Relaxed surfaces of Pd3Ta2Se8 (Pbam)

Miller indices refer to the conventional cell with roughly a = 11.1 Å, b = 15.5 Å, c = 3.6 Å. A slab's termination, or an adsorbate's site, needn't be the most stable one. Unless it was free, the lattice is the bulk crystal's, which may come from another functional.

A (110) slab (12 Pd, 32 Se and 8 Ta atoms), relaxed in r2SCAN:
52
Lattice="3.5831 0 0 0 19.0017 0 0 0 34.3422" pbc="T T F"
Pd 0 16.442 7.521
Se 1.792 14.758 7.666
Se 1.792 18.079 7.959
Ta 1.792 16.247 9.774
Se 1.792 2.192 9.916
Se 0 5.08 10.732
Se 0 14.567 10.666
Se 0 17.766 10.961
Pd 0 1.404 11.432
Se 0 8.609 11.574
Ta 1.792 3.665 12.011
Se 1.792 11.53 12.154
Pd 0 15.999 12.658
Pd 0 6.478 12.756
Se 1.792 1.374 13.143
Ta 1.792 9.278 13.376
Se 0 4.279 13.841
Pd 0 11.569 13.866
Se 0 14.225 14.342
Se 0 7.917 14.734
Se 0 17.409 14.667
Se 1.792 10.838 15.413
Ta 1.792 15.717 15.572
Pd 0 3.808 16.467
Se 1.792 2.108 16.675
Se 1.792 5.431 17.027
Se 1.792 13.857 17.315
Se 1.792 17.18 17.667
Pd 0 15.479 17.875
Ta 1.792 3.57 18.771
Se 1.792 8.449 18.929
Se 0 11.371 19.608
Se 0 1.879 19.675
Se 0 5.062 20.001
Pd 0 7.719 20.476
Se 0 15.009 20.501
Ta 1.792 10.01 20.966
Se 1.792 17.914 21.199
Pd 0 12.81 21.586
Pd 0 3.289 21.684
Se 1.792 7.758 22.188
Ta 1.792 15.623 22.331
Se 0 10.679 22.769
Pd 0 17.883 22.91
Se 0 1.521 23.381
Se 0 14.208 23.61
Se 0 4.721 23.676
Se 1.792 17.095 24.426
Ta 1.792 3.04 24.568
Se 1.792 1.209 26.383
Se 1.792 4.53 26.676
Pd 0 2.845 26.821

A (100) slab (6 Pd, 16 Se and 4 Ta atoms), relaxed in r2SCAN:
26
Lattice="3.5831 0 0 0 15.4564 0 0 0 29.9786" pbc="T T F"
Se 1.792 13.555 7.454
Pd 0 12.097 8.306
Se 1.792 11.017 9.611
Se 0 15.448 9.776
Ta 1.792 13.561 10.036
Se 0 13.008 11.883
Pd 0 15.433 12.23
Se 0 2.403 12.518
Se 1.792 9.66 13.04
Pd 0 11.163 13.853
Ta 1.792 1.891 14.374
Se 1.792 4.424 14.727
Se 0 15.451 14.671
Se 0 7.722 15.308
Se 1.792 12.152 15.252
Ta 1.792 9.619 15.604
Pd 0 3.435 16.126
Se 1.792 1.932 16.939
Se 0 10.131 17.461
Pd 0 7.705 17.748
Se 0 5.28 18.095
Ta 1.792 5.833 19.942
Se 0 7.72 20.203
Se 1.792 3.289 20.367
Pd 0 4.368 21.673
Se 1.792 5.827 22.524

A (120) slab (12 Pd, 32 Se and 8 Ta atoms), relaxed in r2SCAN with the first 28 atoms held:
52
Lattice="3.5831 0 0 0 26.9734 0 0 0 31.6599" pbc="T T F"
Se 1.792 13.464 11.753
Pd 0 9.159 12.768
Se 1.792 4.854 13.784
Pd 0 16.927 14.015
Se 1.792 18.641 13.994
Se 0 1.88 14.156
Se 0 11.169 14.181
Se 0 25.158 14.532
Se 1.792 15.402 14.793
Se 1.792 22.162 14.77
Se 0 8.064 14.956
Pd 0 5.422 15.401
Ta 1.792 3.11 15.646
Ta 1.792 9.887 15.599
Pd 0 0.201 15.935
Ta 1.792 24.266 16.223
Ta 1.792 17.49 16.271
Pd 0 21.954 16.469
Se 0 19.312 16.914
Se 1.792 5.215 17.1
Se 1.792 11.974 17.077
Se 0 2.218 17.338
Se 0 16.208 17.689
Se 0 25.496 17.714
Se 1.792 8.735 17.876
Pd 0 10.45 17.855
Se 1.792 22.523 18.086
Pd 0 18.217 19.102
Se 1.792 22.778 7.492
Se 1.792 9.534 7.639
Pd 0 7.844 7.782
Se 0 19.79 7.849
Se 0 16.135 8.209
Se 1.792 13.13 8.435
Se 1.792 6.307 8.488
Pd 0 23.242 9.121
Ta 1.792 20.988 9.353
Pd 0 18.137 9.646
Ta 1.792 15.231 9.897
Ta 1.792 8.423 9.964
Pd 0 12.908 10.131
Se 0 10.254 10.574
Se 1.792 23.122 10.81
Se 0 20.13 11.062
Se 0 7.143 11.373
Se 0 16.431 11.401
Se 0 20.197 20.533
Se 0 17.036 21.239
Ta 1.792 18.844 21.883
Se 1.792 20.897 23.453
Pd 0 19.337 24.102
Se 1.792 17.649 24.176

A (010) slab (6 Pd, 16 Se and 4 Ta atoms), relaxed in r2SCAN:
26
Lattice="3.5831 0 0 0 11.0529 0 0 0 31.4862" pbc="T T F"
Se 1.792 2.596 7.484
Pd 0 3.912 8.546
Se 0 0.357 9.488
Ta 1.792 2.197 10.037
Se 1.792 4.784 9.995
Pd 0 0.039 11.908
Se 0 2.484 11.927
Se 0 8.628 11.865
Se 1.792 6.279 13.759
Ta 1.792 8.836 13.769
Se 0 10.688 14.325
Se 1.792 2.922 15.195
Pd 0 7.066 15.279
Pd 0 1.54 16.207
Se 1.792 8.448 16.291
Se 0 5.161 17.161
Se 1.792 0.752 17.727
Ta 1.792 3.31 17.717
Se 0 3.102 19.621
Pd 0 5.565 19.578
Se 0 8.01 19.56
Ta 1.792 7.723 21.45
Se 1.792 10.311 21.492
Se 0 5.884 21.999
Pd 0 9.439 22.94
Se 1.792 8.123 24.002
